Relaxed point defects in InS (I4/mmm)

Each is one defect in a periodic cell, named by the atoms that it adds and removes. Nearby atoms may have rearranged, and its site needn't be the most stable one. Unless it was free, the lattice is the bulk crystal's, which may come from another functional.

One In vacancy (In23S24, charge -3), relaxed in r2SCAN:
47
Lattice="7.9621 -7.9621 0 0 0 -11.2717 9.9527 1.9905 -5.6359" pbc="T T T"
In 9.958 1.984 -16.748
In 13.869 -2.169 -15.523
S 15.882 -3.981 -15.168
S 12.007 -0.118 -15.171
S 13.924 -5.973 -13.011
S 10.036 -5.871 -13.012
S 5.959 -2.026 -12.984
S 9.928 -2.001 -13.008
In 11.879 -3.808 -12.682
In 3.913 0.272 -12.652
In 8.079 0.367 -12.691
In 7.933 -3.776 -12.649
In 16.055 -4.356 -9.88
In 7.948 -4.33 -9.897
In 11.985 -4.206 -9.9
In 3.925 -0.331 -9.92
In 11.945 -0.264 -9.941
In 8.002 -0.207 -9.927
S 5.981 -1.984 -9.568
S 13.905 -1.967 -9.603
S 10.001 -5.955 -9.548
S 13.962 -5.976 -9.525
S 9.95 -1.993 -9.528
S 9.953 1.936 -9.426
S 7.965 -7.917 -7.538
S 7.966 -3.974 -7.384
S 11.943 -3.994 -7.361
S 3.958 0.005 -7.401
S 7.911 -0.007 -7.378
S 4.011 -4.006 -7.331
In 9.922 -5.761 -6.997
In 5.971 -5.702 -6.984
In 14.008 -5.645 -7.001
In 5.946 -1.757 -7.029
In 1.866 -1.62 -7.046
In 9.972 -1.6 -7.016
In 13.991 -6.243 -4.27
In 6.031 -2.167 -4.25
In 9.983 -2.209 -4.277
In 9.831 -6.339 -4.231
S 7.989 -3.974 -3.92
S 11.958 -3.953 -3.948
S 7.874 -0.104 -3.908
S 3.988 -0.001 -3.912
S 5.916 -5.854 -1.757
S 2.047 -1.99 -1.759
In 4.049 -3.809 -1.408

One interstitial S atom (In24S25, charge +4), loosely relaxed in r2SCAN:
49
Lattice="7.9621 -7.9621 0 0 0 -11.2717 9.9527 1.9905 -5.6359" pbc="T T T"
In 14.056 -2.339 -15.556
S 11.782 -0.145 -15.207
S 14.007 -6.018 -13.099
S 9.992 -5.9 -13.06
S 6.025 -1.897 -13.079
S 13.906 -2.042 -13.028
S 9.824 1.925 -13.041
S 9.957 -1.937 -12.757
In 7.941 -3.689 -12.652
In 3.991 0.338 -12.672
In 11.893 -3.763 -12.575
In 7.911 0.272 -12.512
In 3.993 -0.341 -9.959
In 12.026 -4.391 -9.883
In 15.942 -4.319 -9.923
In 8.004 -4.248 -9.914
In 7.933 -0.429 -9.87
In 11.958 -0.277 -9.918
In 0.158 -0.1 -9.94
S 9.946 -2.001 -9.722
S 6.073 -5.96 -9.495
S 9.931 -6.012 -9.518
S 5.952 -2.026 -9.482
S 9.917 1.918 -9.496
S 14.018 -6.043 -9.418
S 13.86 -2.091 -9.447
S 3.803 -0.028 -7.471
S 8.101 -3.813 -7.366
S 11.884 -4.053 -7.329
In 10.321 -2.106 -7.32
S 11.856 -0.078 -7.327
S 7.797 0.181 -7.297
In 9.883 -5.779 -6.989
In 6.01 -5.67 -6.996
In 5.473 -1.917 -6.997
In 1.846 -1.717 -7.004
In 14.1 -5.516 -6.927
S 8.256 -1.138 -5.766
In 9.843 -6.291 -4.283
In 13.678 -6.264 -4.316
In 5.798 -2.393 -4.275
S 8.032 0.129 -4.122
S 8.115 -3.785 -3.969
S 12.011 -3.991 -3.885
In 10.205 -2.231 -3.891
S 3.903 -0.068 -3.899
S 6.059 -5.857 -1.788
In 8.023 -7.63 -1.377
In 4.058 -3.58 -1.323

In in place of one S atom (In25S23, charge -4, atomic moments summing to 0.7 μB), loosely relaxed in r2SCAN:
48
Lattice="7.9621 -7.9621 0 0 0 -11.2717 9.9527 1.9905 -5.6359" pbc="T T T"
In 13.925 -2.066 -15.473
In 9.97 1.844 -15.513
S 13.87 -5.97 -12.955
S 9.962 -5.945 -13.012
S 9.949 -2.06 -12.969
S 6.001 -1.959 -12.922
S 13.897 -1.966 -12.892
In 7.969 -3.883 -12.652
In 7.917 0.086 -12.662
In 11.98 -3.857 -12.634
In 3.969 0.183 -12.647
In 7.992 -4.081 -9.866
In 3.937 -0.153 -9.873
In 12.022 -0.142 -9.879
In 11.93 -4.084 -9.831
In 15.85 -4.03 -9.844
In 7.933 -0.137 -9.849
S 10.028 -5.895 -9.709
S 2.116 -2.102 -9.666
S 5.884 -5.881 -9.573
S 5.902 -2.045 -9.563
S 13.934 -5.931 -9.546
S 9.96 -2.045 -9.54
S 4.019 0.027 -7.351
S 11.9 -4.023 -7.269
S 15.916 -4 -7.3
S 7.939 -3.884 -7.34
S 7.933 -0.021 -7.302
S 11.963 -0.047 -7.327
In 9.912 -5.853 -7.113
In 1.979 -1.934 -7.06
In 7.961 -7.927 -6.955
In 13.914 -5.897 -7.015
In 6.043 -5.806 -7.011
In 5.957 -1.867 -7.028
In 9.98 -1.834 -7.015
In 10.035 -6.037 -4.288
In 13.958 -6.072 -4.214
In 5.989 -2.057 -4.219
In 9.922 -2.146 -4.231
S 7.956 -7.95 -4.109
S 7.9 -0.075 -3.956
S 4.035 -3.952 -3.865
S 7.944 -3.953 -3.91
S 11.991 -3.922 -3.906
S 4.035 -0.002 -3.904
In 7.97 -7.835 -1.451
In 4.043 -3.873 -1.357
